Relaxed structures: C2/m CuAl(10-1) on P63/mmc Ru(0001)

2 cells of CuAl(10-1) on 12 of Ru(0001), with [010] along [1-210]; the film is strained by −0.3% and −4.5% in the plane and +1.9% along its normal. The learned potential PET-MAD placed the film on the substrate, for up to three pairs of terminations. DFT then relaxed up to 6 Å on each side of the interface, with the rest of the substrate held and the rest of the film rigid, and the same atoms of each slab alone.

The interface (40 Al, 40 Cu and 72 Ru atoms), relaxed in r2SCAN+rVV10:
152
Lattice="-4.0487 -7.0126 0 8.0975 -4.6751 0 0 0 38.4" pbc="T T F"
Ru 4.05 -10.131 6.554
Ru 0.001 -7.793 6.554
Ru 2.7 -7.793 6.554
Ru 5.399 -7.793 6.554
Ru -1.349 -5.455 6.554
Ru 1.35 -5.455 6.554
Ru 4.05 -5.455 6.554
Ru 6.749 -5.455 6.554
Ru 0.001 -3.118 6.554
Ru 2.7 -3.118 6.554
Ru 5.399 -3.118 6.554
Ru 1.35 -0.78 6.554
Ru 1.35 -8.571 8.606
Ru 4.049 -8.571 8.606
Ru -2.699 -6.233 8.606
Ru 0 -6.233 8.606
Ru 2.699 -6.233 8.606
Ru 5.399 -6.233 8.606
Ru -1.349 -3.896 8.606
Ru 1.35 -3.896 8.606
Ru 4.049 -3.896 8.606
Ru 6.748 -3.896 8.606
Ru 0 -1.558 8.606
Ru 2.699 -1.558 8.606
Ru 4.048 -10.13 10.758
Ru -0.001 -7.793 10.758
Ru 2.699 -7.793 10.758
Ru 5.398 -7.793 10.758
Ru -1.35 -5.455 10.758
Ru 1.349 -5.455 10.758
Ru 4.048 -5.455 10.758
Ru 6.747 -5.455 10.758
Ru -0.001 -3.118 10.758
Ru 2.699 -3.118 10.758
Ru 5.398 -3.118 10.758
Ru 1.349 -0.78 10.758
Ru 2.689 -10.889 12.919
Ru 1.35 -8.572 12.929
Ru 4.037 -8.565 12.921
Ru -2.716 -6.215 12.913
Ru -0.013 -6.228 12.909
Ru 2.699 -6.236 12.929
Ru 5.375 -6.236 12.919
Ru -1.375 -3.893 12.913
Ru 1.343 -3.889 12.907
Ru 4.046 -3.896 12.919
Ru 2.688 -1.559 12.907
Ru -0.018 -1.549 12.899
Ru 0.007 -7.785 15.001
Ru -1.34 -5.461 15.022
Ru 1.346 -5.466 15.001
Ru 6.722 -5.441 14.994
Ru -0.019 -3.102 14.99
Ru 2.73 -3.136 15.033
Ru 1.326 -0.772 14.99
Ru 4.031 -10.107 15.074
Ru 2.706 -7.797 15.085
Ru 5.369 -7.79 15.074
Ru 4.046 -5.426 15.064
Ru 5.371 -3.131 15.064
Ru 1.322 -3.881 17.02
Ru 2.672 -1.544 17.02
Ru 1.337 -8.569 17.132
Ru -2.73 -6.263 17.073
Ru 0.052 -6.265 17.114
Ru 2.689 -6.225 17.132
Ru 5.42 -6.231 17.105
Ru -1.34 -3.857 17.073
Ru 6.755 -3.918 17.105
Ru -0.055 -1.528 17.052
Ru 4.041 -8.568 17.235
Ru 4.031 -3.887 17.344
Al 1.261 -2.287 18.934
Al -1.287 -5.491 18.951
Al -0.259 -8.424 19.204
Al 1.765 -4.916 19.204
Cu 2.036 -9.866 19.314
Cu 4.163 -6.183 19.314
Al 4.233 -11.11 19.371
Al 2.162 -7.483 19.39
Al 6.339 -7.463 19.371
Al 4.13 -3.945 20.277
Cu 4.077 -8.588 20.35
Cu 6.167 -5.12 20.378
Cu 0.242 -6.375 20.722
Cu 0.057 -1.593 20.811
Cu -2.062 -5.045 20.99
Cu 2.202 -2.832 21.011
Al -1.936 -7.421 21.435
Al 0.059 -3.965 21.436
Cu 0.299 -8.721 21.629
Cu 2.302 -5.251 21.629
Al 2.405 -9.973 21.777
Al 4.441 -6.448 21.777
Al 6.859 -5.519 22.743
Al 4.75 -8.976 22.797
Cu -0.998 -5.659 23.004
Cu 0.974 -2.123 23.022
Al 1.221 -6.94 23.103
Al 3.254 -3.439 23.178
Cu -0.916 -8.044 23.914
Cu 1.107 -4.542 23.914
Cu 1.149 -9.221 24.011
Al -2.914 -6.87 24.028
Cu 3.161 -5.736 24.011
Al -0.907 -3.394 24.029
Cu 3.177 -10.42 24.125
Cu 5.215 -6.891 24.125
Al 3.12 -8.035 24.898
Al 5.144 -4.529 24.898
Cu 5.321 -9.301 25.162
Cu 7.345 -5.795 25.162
Al -0.613 -5.893 25.367
Al 1.411 -2.387 25.367
Al -0.118 -8.492 26.174
Al 1.906 -4.985 26.174
Cu 2.05 -9.758 26.381
Cu 4.075 -6.251 26.381
Al 4.249 -11.022 26.648
Al 6.274 -7.516 26.648
Cu 4.158 -8.635 27.309
Cu 6.183 -5.128 27.309
Al 2.178 -7.489 27.518
Cu -1.865 -5.155 27.469
Al 4.202 -3.983 27.518
Cu 0.16 -1.649 27.469
Cu 0.18 -6.334 27.664
Cu 2.205 -2.827 27.664
Al -1.987 -7.421 28.422
Al 0.038 -3.914 28.422
Cu 0.307 -8.748 28.522
Cu 2.331 -5.242 28.522
Al 2.491 -10.012 28.813
Al 4.515 -6.505 28.813
Al 5.03 -9.142 29.536
Al 7.055 -5.636 29.536
Cu -0.995 -5.658 30.007
Cu 1.029 -2.152 30.007
Al 1.175 -6.912 30.142
Al 3.199 -3.406 30.142
Cu -0.878 -8.065 30.576
Cu 1.147 -4.559 30.576
Cu 1.193 -9.261 30.825
Cu 3.218 -5.754 30.825
Cu 3.266 -10.456 31.073
Cu 5.29 -6.95 31.073
Al -2.792 -6.96 31.248
Al -0.768 -3.454 31.248
Al 3.195 -8.077 31.519
Al 5.219 -4.571 31.519
Cu 5.312 -9.301 31.916
Cu 7.336 -5.795 31.916

The strained slab of C2/m CuAl(10-1) alone (40 Al and 40 Cu atoms), relaxed in r2SCAN+rVV10:
80
Lattice="-4.0487 -7.0126 0 8.0975 -4.6751 0 0 0 26.88" pbc="T T F"
Al -0.771 -5.684 6.821
Al 0.343 -3.125 6.855
Al -0.223 -8.352 7.312
Al 1.902 -5.083 7.351
Cu 1.967 -9.691 7.636
Cu 4 -6.226 7.662
Al 6.093 -7.473 7.862
Al 4.1 -10.924 8.089
Al 4.091 -3.904 8.361
Al 2.07 -7.453 8.476
Cu 6.071 -5.079 8.614
Cu 4.067 -8.574 8.653
Cu 2.093 -2.781 8.709
Cu 0.017 -1.588 8.77
Cu -1.985 -5.083 8.852
Cu 0.139 -6.3 9.045
Al -1.99 -7.441 9.537
Al 0.049 -3.919 9.597
Cu 0.166 -8.704 9.82
Cu 2.251 -5.163 9.868
Al 2.276 -9.915 10.066
Al 4.358 -6.396 10.068
Al 4.83 -9.025 10.885
Al 6.885 -5.534 10.853
Cu -1.068 -5.619 11.12
Cu 0.998 -2.133 11.059
Al 1.189 -6.924 11.322
Al 3.215 -3.412 11.281
Cu -0.961 -8.021 12.058
Cu 1.068 -4.511 12.057
Cu 1.093 -9.208 12.203
Al -2.95 -6.881 12.178
Cu 3.13 -5.693 12.209
Al -0.915 -3.35 12.181
Cu 3.162 -10.398 12.312
Cu 5.195 -6.888 12.313
Al 3.084 -8.011 13.03
Al 5.108 -4.504 13.03
Cu 5.285 -9.277 13.294
Cu 7.309 -5.771 13.294
Al -0.649 -5.869 13.499
Al 1.375 -2.363 13.499
Al -0.154 -8.467 14.306
Al 1.87 -4.961 14.306
Cu 2.015 -9.733 14.513
Cu 4.039 -6.227 14.513
Al 4.213 -10.998 14.78
Al 6.238 -7.492 14.78
Cu 4.122 -8.611 15.441
Cu 6.147 -5.104 15.441
Cu -1.901 -5.131 15.601
Cu 0.124 -1.625 15.601
Al 2.142 -7.465 15.65
Al 4.166 -3.959 15.65
Cu 0.144 -6.309 15.796
Cu 2.169 -2.803 15.796
Al -2.023 -7.396 16.554
Al 0.002 -3.89 16.554
Cu 0.271 -8.724 16.654
Cu 2.295 -5.217 16.654
Al 2.455 -9.988 16.945
Al 4.479 -6.481 16.945
Al 4.994 -9.118 17.668
Al 7.019 -5.611 17.668
Cu -1.031 -5.634 18.139
Cu 0.993 -2.127 18.139
Al 1.139 -6.888 18.274
Al 3.163 -3.382 18.274
Cu -0.914 -8.041 18.708
Cu 1.111 -4.535 18.708
Cu 1.158 -9.236 18.957
Cu 3.182 -5.73 18.957
Cu 3.23 -10.432 19.205
Cu 5.254 -6.926 19.205
Al -2.828 -6.936 19.38
Al -0.803 -3.429 19.38
Al 3.159 -8.053 19.651
Al 5.183 -4.547 19.651
Cu 5.276 -9.277 20.047
Cu 7.3 -5.771 20.047

The interface (40 Al, 40 Cu and 72 Ru atoms), relaxed in r2SCAN+rVV10:
152
Lattice="-4.0487 -7.0126 0 8.0975 -4.6751 0 0 0 40.32" pbc="T T F"
Ru 4.05 -10.131 7.377
Ru 0.001 -7.793 7.377
Ru 2.7 -7.793 7.377
Ru 5.399 -7.793 7.377
Ru -1.349 -5.455 7.377
Ru 1.35 -5.455 7.377
Ru 4.05 -5.455 7.377
Ru 6.749 -5.455 7.377
Ru 0.001 -3.118 7.377
Ru 2.7 -3.118 7.377
Ru 5.399 -3.118 7.377
Ru 1.35 -0.78 7.377
Ru 1.35 -8.571 9.429
Ru 4.049 -8.571 9.429
Ru -2.699 -6.233 9.429
Ru 0 -6.233 9.429
Ru 2.699 -6.233 9.429
Ru 5.399 -6.233 9.429
Ru -1.349 -3.896 9.429
Ru 1.35 -3.896 9.429
Ru 4.049 -3.896 9.429
Ru 6.748 -3.896 9.429
Ru 0 -1.558 9.429
Ru 2.699 -1.558 9.429
Ru 4.048 -10.13 11.58
Ru -0.001 -7.793 11.58
Ru 2.699 -7.793 11.58
Ru 5.398 -7.793 11.58
Ru -1.35 -5.455 11.58
Ru 1.349 -5.455 11.58
Ru 4.048 -5.455 11.58
Ru 6.747 -5.455 11.58
Ru -0.001 -3.118 11.58
Ru 2.699 -3.118 11.58
Ru 5.398 -3.118 11.58
Ru 1.349 -0.78 11.58
Ru 1.34 -8.567 13.734
Ru 4.04 -8.565 13.739
Ru -2.705 -6.229 13.737
Ru -0.009 -6.223 13.738
Ru 2.686 -6.229 13.731
Ru 5.389 -6.232 13.741
Ru -1.361 -3.891 13.747
Ru 1.334 -3.893 13.741
Ru 4.038 -3.892 13.735
Ru 6.736 -3.892 13.73
Ru -0.011 -1.555 13.736
Ru 2.691 -1.554 13.738
Ru 4.043 -10.125 15.834
Ru -0.014 -7.789 15.845
Ru 2.693 -7.787 15.849
Ru 4.037 -5.455 15.849
Ru 6.743 -5.455 15.841
Ru 5.388 -7.794 15.872
Ru 1.344 -5.451 15.858
Ru -1.351 -5.449 15.871
Ru -0.01 -3.11 15.872
Ru 2.688 -3.107 15.853
Ru 5.391 -3.115 15.856
Ru 1.346 -0.785 15.851
Ru -1.34 -8.57 17.919
Ru 4.022 -8.595 17.929
Ru 1.324 -8.544 17.916
Ru -2.728 -6.239 17.915
Ru 0.022 -6.242 17.922
Ru 2.704 -6.235 17.913
Ru 5.388 -6.209 17.931
Ru 1.348 -3.894 17.947
Ru 4.02 -3.899 17.901
Ru 6.758 -3.902 17.902
Ru -0.014 -1.545 17.923
Ru -1.362 -3.876 17.968
Al 1.319 -10.073 19.928
Cu -2.627 -7.832 20.019
Al 5.246 -7.711 20.039
Al -1.379 -5.566 19.959
Cu 2.647 -7.858 20.065
Cu 1.408 -5.43 20.077
Cu 4.08 -5.405 20.118
Cu 6.698 -5.43 20.076
Al 0.078 -3.066 20.142
Cu 2.715 -3.145 20.09
Cu 4.106 -10.222 20.154
Cu 0.089 -7.755 20.244
Cu -1.621 -4.119 21.931
Al 2.75 -6.311 21.968
Cu 0.093 -1.185 21.976
Al 2.669 -10.87 22.051
Cu 3.918 -8.581 22.097
Al 0.069 -6.003 22.143
Al 3.951 -3.918 22.108
Al 2.581 -1.57 22.078
Cu 5.457 -6.317 22.342
Al 1.294 -8.517 22.648
Al -2.792 -6.111 23.013
Al -0.649 -2.71 23.67
Cu 5.337 -8.516 24.133
Cu 7.354 -4.975 24.136
Cu 1.401 -6.197 24.214
Cu -0.725 -5.048 24.236
Cu 3.398 -2.677 24.202
Cu 1.343 -1.433 24.215
Al 3.39 -7.379 24.269
Al 5.388 -3.855 24.334
Al -0.699 -7.335 25.002
Al 1.351 -3.843 25.043
Cu 1.437 -8.569 25.299
Cu 3.461 -5.062 25.299
Al 3.601 -9.836 25.505
Al 5.625 -6.329 25.505
Al -1.978 -4.253 26.312
Al 0.047 -0.746 26.312
Cu 0.191 -5.519 26.519
Cu 2.216 -2.012 26.519
Al 2.39 -6.783 26.785
Al 4.414 -3.277 26.785
Cu 0.261 -7.904 27.537
Cu 2.286 -4.397 27.537
Cu 2.335 -9.09 27.628
Al -1.712 -6.753 27.628
Cu 4.36 -5.584 27.628
Al 0.312 -3.246 27.628
Cu 4.397 -10.279 27.774
Cu 6.421 -6.772 27.774
Al 4.263 -7.865 28.529
Al 6.287 -4.359 28.529
Cu -1.571 -4.499 28.69
Cu 0.454 -0.992 28.69
Al 0.611 -5.764 28.97
Al 2.636 -2.258 28.97
Al 1.104 -8.385 29.771
Al 3.128 -4.879 29.771
Cu 3.225 -9.606 30.003
Cu 5.25 -6.1 30.003
Al -2.656 -6.211 30.252
Al -0.632 -2.705 30.252
Cu 5.339 -8.491 30.785
Cu 7.364 -4.985 30.785
Cu -0.65 -5.033 31.026
Cu 1.374 -1.527 31.026
Cu 1.404 -6.218 31.235
Cu 3.429 -2.712 31.235
Al 3.415 -7.382 31.449
Al 5.439 -3.876 31.449
Al -0.7 -7.341 31.88
Al 1.325 -3.835 31.88
Cu 1.482 -8.603 32.177
Cu 3.507 -5.096 32.177
Al 3.707 -9.889 32.509
Al 5.732 -6.383 32.509
Al -1.841 -4.353 33.003
Al 0.183 -0.846 33.003

The strained slab of C2/m CuAl(10-1) alone (40 Al and 40 Cu atoms), relaxed in r2SCAN+rVV10:
80
Lattice="-4.0487 -7.0126 0 8.0975 -4.6751 0 0 0 26.88" pbc="T T F"
Cu 0.171 -5.51 6.877
Cu 2.196 -2.004 6.877
Al 2.31 -6.745 7.184
Al 4.334 -3.239 7.184
Cu 0.224 -7.878 7.635
Al -1.799 -6.711 7.592
Cu 2.248 -4.372 7.635
Al 0.226 -3.204 7.592
Cu 2.283 -9.067 7.883
Cu 4.307 -5.561 7.883
Cu 4.35 -10.261 8.139
Cu 6.375 -6.755 8.139
Al 4.319 -7.905 8.597
Al 6.343 -4.399 8.597
Cu -1.603 -4.486 8.752
Cu 0.422 -0.98 8.752
Al 0.476 -5.686 9.22
Al 2.5 -2.18 9.22
Al 0.99 -8.321 9.927
Al 3.015 -4.815 9.927
Cu 3.16 -9.574 10.185
Cu 5.185 -6.068 10.185
Al -2.643 -6.224 10.328
Al -0.619 -2.718 10.328
Cu 5.322 -8.487 11.062
Cu 7.346 -4.981 11.062
Al 3.322 -7.33 11.204
Al 5.346 -3.823 11.204
Cu -0.734 -4.989 11.28
Cu 1.29 -1.482 11.28
Cu 1.346 -6.187 11.412
Cu 3.371 -2.681 11.412
Al -0.773 -7.303 12.081
Al 1.251 -3.796 12.081
Cu 1.442 -8.576 12.355
Cu 3.466 -5.069 12.355
Al 3.606 -9.843 12.561
Al 5.63 -6.336 12.561
Al -1.973 -4.26 13.368
Al 0.052 -0.753 13.368
Cu 0.196 -5.526 13.575
Cu 2.22 -2.019 13.575
Al 2.395 -6.79 13.842
Al 4.419 -3.284 13.842
Cu 0.266 -7.911 14.593
Cu 2.291 -4.404 14.593
Cu 2.34 -9.097 14.684
Al -1.707 -6.76 14.685
Cu 4.364 -5.591 14.684
Al 0.317 -3.254 14.685
Cu 4.402 -10.286 14.831
Cu 6.426 -6.779 14.831
Al 4.268 -7.872 15.586
Al 6.292 -4.366 15.586
Cu -1.566 -4.506 15.747
Cu 0.459 -0.999 15.747
Al 0.616 -5.771 16.026
Al 2.641 -2.265 16.026
Al 1.109 -8.392 16.828
Al 3.133 -4.886 16.828
Cu 3.23 -9.613 17.059
Cu 5.255 -6.107 17.059
Al -2.651 -6.218 17.309
Al -0.627 -2.712 17.309
Cu 5.344 -8.498 17.841
Cu 7.369 -4.992 17.841
Cu -0.645 -5.04 18.082
Cu 1.379 -1.534 18.082
Cu 1.409 -6.225 18.291
Cu 3.433 -2.719 18.291
Al 3.42 -7.389 18.505
Al 5.444 -3.883 18.505
Al -0.695 -7.348 18.936
Al 1.33 -3.842 18.936
Cu 1.487 -8.61 19.233
Cu 3.511 -5.103 19.233
Al 3.712 -9.896 19.566
Al 5.737 -6.39 19.566
Al -1.836 -4.36 20.059
Al 0.188 -0.853 20.059

The interface (40 Al, 40 Cu and 72 Ru atoms), relaxed in r2SCAN+rVV10:
152
Lattice="-4.0487 -7.0126 0 8.0975 -4.6751 0 0 0 38.4" pbc="T T F"
Ru 4.05 -10.131 6.62
Ru 0.001 -7.793 6.62
Ru 2.7 -7.793 6.62
Ru 5.399 -7.793 6.62
Ru -1.349 -5.455 6.62
Ru 1.35 -5.455 6.62
Ru 4.05 -5.455 6.62
Ru 6.749 -5.455 6.62
Ru 0.001 -3.118 6.62
Ru 2.7 -3.118 6.62
Ru 5.399 -3.118 6.62
Ru 1.35 -0.78 6.62
Ru 1.35 -8.571 8.672
Ru 4.049 -8.571 8.672
Ru -2.699 -6.233 8.672
Ru 0 -6.233 8.672
Ru 2.699 -6.233 8.672
Ru 5.399 -6.233 8.672
Ru -1.349 -3.896 8.672
Ru 1.35 -3.896 8.672
Ru 4.049 -3.896 8.672
Ru 6.748 -3.896 8.672
Ru 0 -1.558 8.672
Ru 2.699 -1.558 8.672
Ru 4.048 -10.13 10.824
Ru -0.001 -7.793 10.824
Ru 2.699 -7.793 10.824
Ru 5.398 -7.793 10.824
Ru -1.35 -5.455 10.824
Ru 1.349 -5.455 10.824
Ru 4.048 -5.455 10.824
Ru 6.747 -5.455 10.824
Ru -0.001 -3.118 10.824
Ru 2.699 -3.118 10.824
Ru 5.398 -3.118 10.824
Ru 1.349 -0.78 10.824
Ru 1.338 -8.566 12.989
Ru 4.027 -8.569 12.992
Ru -2.723 -6.226 12.976
Ru -0.018 -6.226 12.974
Ru 2.692 -6.231 12.971
Ru 5.385 -6.218 12.992
Ru -1.371 -3.885 12.978
Ru 1.333 -3.887 12.974
Ru 4.037 -3.891 12.989
Ru 6.73 -3.887 12.981
Ru 2.686 -1.552 12.974
Ru -0.02 -1.544 12.976
Ru 4.024 -10.133 15.139
Ru -0.027 -7.797 15.093
Ru 2.692 -7.757 15.106
Ru 5.39 -7.789 15.106
Ru 1.366 -5.465 15.066
Ru 4.014 -5.467 15.106
Ru -1.386 -5.433 15.081
Ru 6.737 -5.433 15.139
Ru -0.038 -3.098 15.081
Ru 2.688 -3.093 15.093
Ru 5.396 -3.117 15.108
Ru 1.348 -0.779 15.069
Ru 1.35 -8.574 17.137
Ru 4.053 -8.559 17.149
Ru -2.685 -6.247 17.137
Ru -0.034 -6.164 17.07
Ru 5.389 -6.245 17.149
Ru 1.272 -3.903 17.07
Ru 4.05 -3.897 17.137
Ru 0.017 -1.566 17.137
Ru -1.376 -3.882 17.258
Ru 6.713 -3.877 17.296
Ru 2.654 -1.533 17.284
Ru 2.67 -6.218 17.353
Al 0.242 -7.414 19.086
Al 2.492 -3.516 19.086
Al 5.008 -9.784 19.286
Cu 2.763 -8.471 19.288
Al 6.928 -6.458 19.286
Cu 4.668 -5.171 19.288
Cu 0.573 -5.007 19.316
Al 4.975 -2.873 19.468
Cu 1.116 -0.645 19.454
Cu 4.82 -7.458 20.085
Al 2.641 -6.2 20.09
Cu 7.024 -4.055 20.068
Cu -1.209 -3.977 20.397
Cu 3.023 -1.746 20.638
Al -1.231 -6.32 21.08
Al 0.809 -2.787 21.08
Cu 1.098 -7.69 21.358
Cu 3.159 -4.12 21.358
Al 3.232 -8.942 21.581
Al 5.311 -5.34 21.581
Al 7.834 -4.523 22.306
Al 5.688 -7.958 22.392
Cu -0.171 -4.577 22.579
Cu 1.833 -1.059 22.643
Al 2.054 -5.862 22.803
Al 4.099 -2.367 22.876
Cu -0.063 -6.969 23.532
Cu 1.952 -3.478 23.532
Cu 1.999 -8.165 23.699
Al -2.055 -5.816 23.682
Cu 4.021 -4.661 23.699
Al -0.039 -2.325 23.682
Cu 4.058 -9.361 23.813
Cu 6.089 -5.843 23.813
Al 1.956 -10.478 24.549
Al 3.98 -6.972 24.549
Cu -3.941 -7.069 24.813
Cu -1.917 -3.563 24.813
Al 0.247 -4.83 25.019
Al 2.271 -1.324 25.019
Al 0.742 -7.428 25.826
Al 2.766 -3.922 25.826
Cu 2.91 -8.694 26.033
Cu 4.935 -5.188 26.033
Al -2.988 -5.284 26.299
Al -0.964 -1.778 26.299
Cu 5.015 -7.57 26.982
Cu 7.04 -4.064 26.982
Cu -3.037 -7.594 27.12
Cu -1.013 -4.087 27.12
Al 1.013 -9.932 27.181
Al 3.038 -6.426 27.181
Cu -0.972 -8.783 27.262
Cu 1.053 -5.277 27.262
Al -1.098 -6.374 28.023
Al 0.926 -2.868 28.023
Cu 1.119 -7.657 28.244
Cu 3.143 -4.151 28.244
Al 3.331 -8.936 28.47
Al 5.356 -5.429 28.47
Al 5.87 -8.064 29.233
Al 7.894 -4.558 29.233
Cu -2.14 -8.112 29.438
Cu -0.116 -4.606 29.438
Al 0.039 -9.371 29.809
Al 2.063 -5.865 29.809
Cu 2.064 -8.203 30.525
Cu -0.009 -7.007 30.478
Cu 4.088 -4.697 30.525
Cu 2.015 -3.501 30.478
Cu 4.12 -9.389 30.737
Cu 6.145 -5.882 30.737
Al -1.971 -5.873 30.881
Al 0.053 -2.367 30.881
Al 2.051 -10.531 31.252
Al 4.075 -7.025 31.252
Cu -3.896 -7.099 31.649
Cu -1.872 -3.593 31.649
Al 0.346 -4.875 31.846
Al 2.37 -1.369 31.846

The strained slab of C2/m CuAl(10-1) alone (40 Al and 40 Cu atoms), relaxed in r2SCAN+rVV10:
80
Lattice="-4.0487 -7.0126 0 8.0975 -4.6751 0 0 0 25.92" pbc="T T F"
Al 0.568 -7.338 6.497
Al 2.593 -3.831 6.497
Cu 2.777 -8.612 6.686
Cu 4.801 -5.106 6.686
Al 4.928 -9.855 7.084
Al 6.953 -6.348 7.084
Al 0.855 -9.841 7.501
Al 2.879 -6.334 7.501
Cu 2.869 -11.003 7.61
Cu 4.893 -7.497 7.61
Cu -3.173 -7.515 7.818
Cu -1.149 -4.009 7.818
Cu -1.102 -8.711 7.925
Cu 0.922 -5.205 7.925
Al -1.147 -6.347 8.586
Al 0.877 -2.841 8.586
Cu 1.031 -7.605 8.942
Cu 3.055 -4.098 8.942
Al 3.129 -8.815 9.119
Al 5.154 -5.309 9.119
Al 3.642 -11.449 9.893
Al 5.667 -7.942 9.893
Cu -2.241 -8.053 10.131
Cu -0.217 -4.547 10.131
Al -0.009 -9.342 10.342
Al 2.016 -5.836 10.342
Cu -0.13 -6.938 11.117
Cu 1.894 -3.431 11.117
Al -2.116 -5.787 11.209
Al -0.092 -2.281 11.209
Cu 1.932 -8.124 11.262
Cu 3.956 -4.618 11.262
Cu 4.001 -9.317 11.35
Cu 6.026 -5.81 11.35
Al 1.897 -10.44 12.085
Al 3.921 -6.934 12.085
Cu -4 -7.031 12.349
Cu -1.975 -3.525 12.349
Al 0.188 -4.792 12.555
Al 2.213 -1.286 12.555
Al 0.683 -7.391 13.362
Al 2.708 -3.884 13.362
Cu 2.852 -8.656 13.569
Cu 4.876 -5.15 13.569
Al 5.051 -9.921 13.835
Al 7.075 -6.415 13.835
Cu 2.932 -11.038 14.518
Cu 4.957 -7.532 14.518
Al 0.954 -9.894 14.718
Cu -3.096 -7.556 14.656
Al 2.979 -6.388 14.718
Cu -1.071 -4.049 14.656
Cu -1.03 -8.745 14.798
Cu 0.994 -5.239 14.798
Al -1.157 -6.336 15.56
Al 0.867 -2.83 15.56
Cu 1.061 -7.619 15.78
Cu 3.085 -4.113 15.78
Al 3.273 -8.898 16.006
Al 5.297 -5.392 16.006
Al 3.787 -11.533 16.769
Al 5.811 -8.027 16.769
Cu -2.199 -8.074 16.974
Cu -0.174 -4.568 16.974
Al -0.02 -9.334 17.345
Al 2.005 -5.827 17.345
Cu -0.068 -6.969 18.014
Cu 1.957 -3.463 18.014
Cu 2.006 -8.165 18.061
Cu 4.03 -4.659 18.061
Cu 4.062 -9.351 18.273
Cu 6.086 -5.844 18.273
Al -2.03 -5.835 18.417
Al -0.005 -2.329 18.417
Al 1.992 -10.493 18.788
Al 4.016 -6.987 18.788
Cu -3.955 -7.061 19.186
Cu -1.93 -3.555 19.186
Al -1.737 -8.344 19.382
Al 0.287 -4.838 19.382
